Relaxed structures from a DFT study of these cases, among others:
- the reaction AlI* + F* + HI(g) → AlI2* + HF(g) at a top Al atom (originally bonded to 3 F and 3 O) on fluorinated α-Al2O3(0001), with 10.2 F per nm²
- the reaction AlI2* + F* → Al vacancy + AlFI2(g) at a top Al atom (originally bonded to 3 F and 3 O) on fluorinated α-Al2O3(0001), with 10.2 F per nm²
- the reaction Al* + 3 F* → Al vacancy + AlF3(g) at a top Al atom (originally bonded to 3 F and 3 O) on fluorinated α-Al2O3(0001), with 10.2 F per nm²
- the reaction Al* + 3 F* + 2 HI(g) → Al vacancy + AlFI2(g) + 2 HF(g) at a top Al atom (originally bonded to 3 F and 3 O) on fluorinated α-Al2O3(0001), with 10.2 F per nm²
- gaseous AlFI2
- the reaction AlI* + F* + SiI4(g) → AlI2* + SiFI3(g) at a top Al atom (originally bonded to 3 F and 3 O) on fluorinated α-Al2O3(0001), with 10.2 F per nm²
- the reaction Al* + 3 F* + 2 SiI4(g) → Al vacancy + AlFI2(g) + 2 SiFI3(g) at a top Al atom (originally bonded to 3 F and 3 O) on fluorinated α-Al2O3(0001), with 10.2 F per nm²
- a top Al atom (originally bonded to 3 F and 3 O) carrying 1 I (the surface has 1 F fewer) on fluorinated α-Al2O3(0001), with 10.2 F per nm²

They can include metastable forms and reference structures, such as a clean host or a free molecule. Learned potentials proposed many of the starting structures, and made any amorphous part.

A slab (Al56F26I2O70), relaxed in r2SCAN+rVV10 with the first 42 atoms held:
154
Lattice="12.5758 0 0 -6.2879 10.891 0 0 0 30" pbc="T T F"
F 8.126 1.446 6.001
F 3.639 3.002 6.001
F -0.848 4.56 6
F 7.23 6.113 6.001
F 2.74 7.672 6
F -1.755 9.225 6
F 6.331 10.783 6
Al 0.031 0.167 7.603
Al 8.114 1.724 7.604
Al 3.624 3.28 7.603
Al -0.867 4.836 7.604
Al 7.217 6.391 7.604
Al 2.726 7.947 7.604
Al -1.766 9.503 7.603
F 8.436 0.029 8.319
F 3.944 1.584 8.319
F -0.547 3.14 8.318
F 7.538 4.697 8.318
F 3.046 6.253 8.318
F -1.445 7.808 8.318
F 6.639 9.364 8.318
O 11.106 0.622 8.385
O 1.325 1.072 8.357
O 6.614 2.178 8.385
O 9.409 2.628 8.357
O 2.123 3.734 8.385
O 4.918 4.184 8.357
O -2.368 5.29 8.385
O 0.427 5.74 8.357
O 5.716 6.846 8.385
O -4.065 7.295 8.357
O 1.225 8.402 8.385
O 4.02 8.852 8.357
O -3.267 9.957 8.384
O -0.472 10.407 8.357
Al 5.508 1.033 9.221
Al 1.017 2.589 9.221
Al 9.102 4.145 9.221
Al 4.61 5.701 9.221
Al 0.118 7.257 9.221
Al -4.372 8.813 9.221
Al 3.712 10.369 9.221
Al 2.672 0.474 9.542
Al 10.744 2.027 9.54
Al 1.766 5.135 9.545
Al -2.729 6.695 9.538
Al 5.364 8.249 9.532
Al 0.865 9.809 9.542
Al 6.252 3.579 9.552
O 6.993 7.893 10.444
O 4.302 0.114 10.473
O 6.817 0.519 10.5
O 9.607 0.906 10.475
O -0.206 1.676 10.465
O 2.323 2.089 10.489
O 5.124 2.451 10.488
O 7.881 3.218 10.475
O 10.409 3.637 10.495
O 0.619 4.014 10.485
O 3.383 4.775 10.465
O 5.917 5.196 10.474
O 8.717 5.566 10.469
O -1.103 6.332 10.475
O 1.419 6.747 10.491
O 4.221 7.122 10.454
O -3.056 8.307 10.476
O -0.267 8.683 10.474
O 2.492 9.445 10.465
O 5.015 9.862 10.471
O -4.749 10.247 10.459
Al 0.023 0.01 11.28
Al 8.081 1.564 11.319
Al 3.607 3.118 11.32
Al -0.898 4.685 11.309
Al 7.196 6.242 11.29
Al 2.718 7.783 11.281
Al -1.782 9.353 11.291
Al 0.89 2.601 11.813
Al 8.938 4.168 11.823
Al 4.49 5.687 11.807
Al -0.007 7.244 11.821
Al -4.476 8.816 11.807
Al 3.594 10.35 11.795
Al 5.369 1.048 11.875
O 11.184 0.493 12.589
O 4.689 4.049 12.616
O 7.435 4.804 12.646
O 2.977 6.363 12.636
O 5.772 6.746 12.589
O 8.306 7.164 12.611
O 1.284 8.291 12.623
O 3.795 8.697 12.626
O 6.571 9.476 12.567
O -3.168 9.852 12.599
O 8.408 0.148 12.676
O 1.078 0.986 12.655
O 3.842 1.667 12.694
O 6.703 2.041 12.682
O 9.195 2.522 12.656
O -0.647 3.232 12.718
O 2.165 3.613 12.658
O -2.312 5.15 12.66
O 0.203 5.578 12.663
O -1.499 7.913 12.658
O -0.663 10.285 12.71
Al 10.755 2.033 13.434
Al 5.462 8.346 13.51
Al 0.968 9.895 13.531
Al 1.86 5.236 13.555
Al -2.67 6.813 13.598
Al 2.644 0.523 13.655
Al 6.29 3.666 13.657
Al 3.563 3.108 13.923
Al -1.04 4.666 13.928
Al 7.086 6.255 13.875
Al 2.604 7.772 13.879
Al -1.883 9.338 13.879
Al 6.279 10.84 13.888
Al 8.065 1.62 13.968
F 8.729 5.715 14.633
O 5.063 9.745 14.611
F 7.01 0.39 14.725
F 5.096 2.744 14.736
O 5.967 5.153 14.716
O 1.476 6.647 14.715
O 6.783 7.787 14.698
O -2.995 8.236 14.73
O -4.792 10.445 14.743
F -2.228 10.83 14.732
O -0.486 1.542 14.796
O 2.437 2.012 14.823
O 7.692 3.129 14.803
O 3.167 4.651 14.754
O -1.303 6.194 14.781
F 4.138 7.243 14.811
F -0.326 8.834 14.824
O 2.264 9.291 14.765
O 9.647 1.118 14.913
F 0.555 4.112 14.862
O 10.466 3.542 15.006
Al 0.918 2.442 15.417
Al -4.54 8.817 15.435
Al 3.587 10.249 15.352
Al 4.472 5.55 15.508
Al -0.012 7.129 15.493
Al 8.742 4.17 15.739
Al 10.831 2.047 16.134
F 7.947 5.195 16.793
F 0.028 2.58 16.893
F 4.362 5.77 17.125
F 0.025 7.324 17.116
F -4.554 8.879 17.081
I 4.502 10.439 17.703
I 9.526 3.036 18.093
